Relaxed structures: F-43m CdS(110) on P63/mmc SrIn2P2(10-10)

3 cells of CdS(110) on 1 of SrIn2P2(10-10), with [1-10] along [1-210]; the film is strained by +1.7% and −0.9% in the plane and −0.7% along its normal. The learned potential PET-MAD placed the film on the substrate, for up to three pairs of terminations. DFT then relaxed up to 6 Å on each side of the interface, with the rest of the substrate held and the rest of the film rigid, and the same atoms of each slab alone.

The interface (33 Cd, 28 In, 28 P, 33 S and 14 Sr atoms), relaxed in r2SCAN+rVV10:
136
Lattice="4.1076 0 0 0 17.8801 0 0 0 60.48" pbc="T T F"
In 4.106 12.035 6.591
In 0.003 14.798 6.574
P 2.053 10.722 7.241
P 2.055 16.114 7.225
Sr 4.106 0.213 8.47
Sr 4.107 8.73 8.47
P 2.052 1.941 9.607
P 2.054 7.002 9.603
In 2.051 12.015 9.663
In 2.054 14.823 9.654
In 4.105 3.091 10.722
In 0 5.859 10.72
P 4.105 10.882 10.792
P 0 15.947 10.79
Sr 2.053 0.072 11.988
Sr 2.051 8.865 11.985
P 0 1.946 13.177
P 0 6.994 13.177
In 0 12.021 13.177
In 0 14.8 13.177
In 2.054 3.081 14.363
In 2.054 5.859 14.363
P 2.054 10.886 14.363
P 2.054 15.934 14.363
Sr 0 0 15.549
Sr 0 8.94 15.549
P 2.054 1.946 16.735
P 2.054 6.994 16.735
In 2.054 12.021 16.735
In 2.054 14.8 16.735
In 0 3.081 17.92
In 0 5.859 17.92
P 0 10.886 17.92
P 0 15.934 17.92
Sr 2.054 0 19.106
Sr 2.054 8.94 19.106
P 0 1.946 20.292
P 0 6.994 20.292
In 0 12.021 20.292
In 0 14.8 20.292
In 2.054 3.081 21.478
In 2.054 5.859 21.478
P 2.054 10.886 21.478
P 2.054 15.934 21.478
Sr 0 0 22.663
Sr 0 8.94 22.663
P 2.054 1.946 23.849
P 2.054 6.994 23.849
In 2.054 12.021 23.849
In 2.054 14.8 23.849
In 0 3.081 25.035
In 0 5.859 25.035
P 0 10.886 25.035
P 0 15.934 25.035
Sr 2.053 17.715 26.231
Sr 2.053 9.147 26.358
P 4.106 1.781 27.374
In 4.106 12.15 27.413
P 4.107 7.086 27.493
In 4.106 14.907 27.54
In 2.053 5.531 27.844
In 2.052 2.815 28.455
P 2.052 11.104 28.603
P 2.052 16.012 28.697
Sr 4.106 17.63 30.017
In 4.105 6.372 30.216
Sr 4.106 9.943 30.311
P 2.051 2.244 31.039
P 2.051 7.716 30.994
In 4.104 3.791 31.269
S 4.101 17.029 32.982
S 4.096 11.011 33.123
Cd 2.047 0.637 33.163
Cd 2.049 6.543 33.227
S 4.102 5.007 33.529
Cd 2.042 12.279 33.65
Cd 4.096 15.651 35.075
Cd 4.095 9.519 35.239
S 2.043 1.983 35.319
S 2.041 8.067 35.292
S 2.042 14.12 35.271
Cd 4.097 3.433 35.464
Cd 2.038 6.565 37.325
S 4.093 11.055 37.292
Cd 2.039 12.558 37.33
S 4.093 16.931 37.293
Cd 2.039 0.528 37.383
S 4.092 5.089 37.381
S 2.038 2.094 39.384
Cd 4.091 3.584 39.384
S 2.038 8.054 39.384
Cd 4.091 9.544 39.384
S 2.038 14.014 39.384
Cd 4.091 15.504 39.384
Cd 2.038 0.604 41.443
S 4.091 5.074 41.443
Cd 2.038 6.564 41.443
S 4.091 11.034 41.443
Cd 2.038 12.524 41.443
S 4.091 16.994 41.443
S 2.038 2.094 43.502
Cd 4.091 3.584 43.502
S 2.038 8.054 43.502
Cd 4.091 9.544 43.502
S 2.038 14.014 43.502
Cd 4.091 15.504 43.502
Cd 2.038 0.604 45.561
S 4.091 5.074 45.561
Cd 2.038 6.564 45.561
S 4.091 11.034 45.561
Cd 2.038 12.524 45.561
S 4.091 16.994 45.561
S 2.038 2.094 47.62
Cd 4.091 3.584 47.62
S 2.038 8.054 47.62
Cd 4.091 9.544 47.62
S 2.038 14.014 47.62
Cd 4.091 15.504 47.62
Cd 2.039 0.56 49.616
Cd 2.039 6.52 49.616
Cd 2.039 12.48 49.616
S 4.093 5.03 49.707
S 4.093 10.99 49.707
S 4.093 16.95 49.707
S 2.041 2.074 51.669
S 2.041 8.034 51.669
S 2.041 13.994 51.669
Cd 4.095 3.557 51.841
Cd 4.095 9.517 51.841
Cd 4.095 15.477 51.841
Cd 2.041 0.169 53.262
Cd 2.041 6.129 53.262
Cd 2.041 12.089 53.262
S 4.095 4.956 53.918
S 4.095 10.916 53.918
S 4.095 16.876 53.918

The strained slab of F-43m CdS(110) alone (33 Cd and 33 S atoms), relaxed in r2SCAN+rVV10:
66
Lattice="4.1076 0 0 0 17.8801 0 0 0 34.56" pbc="T T F"
S 4.086 4.979 6.864
S 4.086 10.939 6.864
S 4.086 16.899 6.864
Cd 2.032 0.192 7.52
Cd 2.032 6.152 7.52
Cd 2.032 12.112 7.521
Cd 4.086 3.58 8.941
Cd 4.086 9.54 8.941
Cd 4.086 15.5 8.941
S 2.031 2.096 9.113
S 2.031 8.056 9.113
S 2.031 14.017 9.113
S 4.084 5.053 11.075
S 4.084 11.012 11.075
S 4.084 16.973 11.075
Cd 2.03 0.582 11.165
Cd 2.03 6.542 11.165
Cd 2.03 12.502 11.165
S 2.029 2.116 13.162
Cd 4.082 3.606 13.162
S 2.029 8.076 13.162
Cd 4.082 9.566 13.162
S 2.029 14.036 13.162
Cd 4.082 15.526 13.162
Cd 2.029 0.626 15.221
S 4.082 5.096 15.221
Cd 2.029 6.586 15.221
S 4.082 11.056 15.221
Cd 2.029 12.546 15.221
S 4.082 17.016 15.221
S 2.029 2.116 17.28
Cd 4.082 3.606 17.28
S 2.029 8.076 17.28
Cd 4.082 9.566 17.28
S 2.029 14.036 17.28
Cd 4.082 15.526 17.28
Cd 2.029 0.626 19.339
S 4.082 5.096 19.339
Cd 2.029 6.586 19.339
S 4.082 11.056 19.339
Cd 2.029 12.546 19.339
S 4.082 17.016 19.339
S 2.029 2.116 21.398
Cd 4.082 3.606 21.398
S 2.029 8.076 21.398
Cd 4.082 9.566 21.398
S 2.029 14.036 21.398
Cd 4.082 15.526 21.398
Cd 2.03 0.582 23.394
Cd 2.03 6.542 23.394
Cd 2.03 12.502 23.394
S 4.084 5.052 23.485
S 4.084 11.012 23.485
S 4.084 16.972 23.485
S 2.032 2.095 25.447
S 2.032 8.056 25.447
S 2.032 14.016 25.447
Cd 4.086 3.579 25.619
Cd 4.086 9.539 25.619
Cd 4.086 15.499 25.619
Cd 2.032 0.191 27.039
Cd 2.032 6.151 27.039
Cd 2.032 12.111 27.039
S 4.086 4.978 27.696
S 4.086 10.938 27.696
S 4.086 16.898 27.696
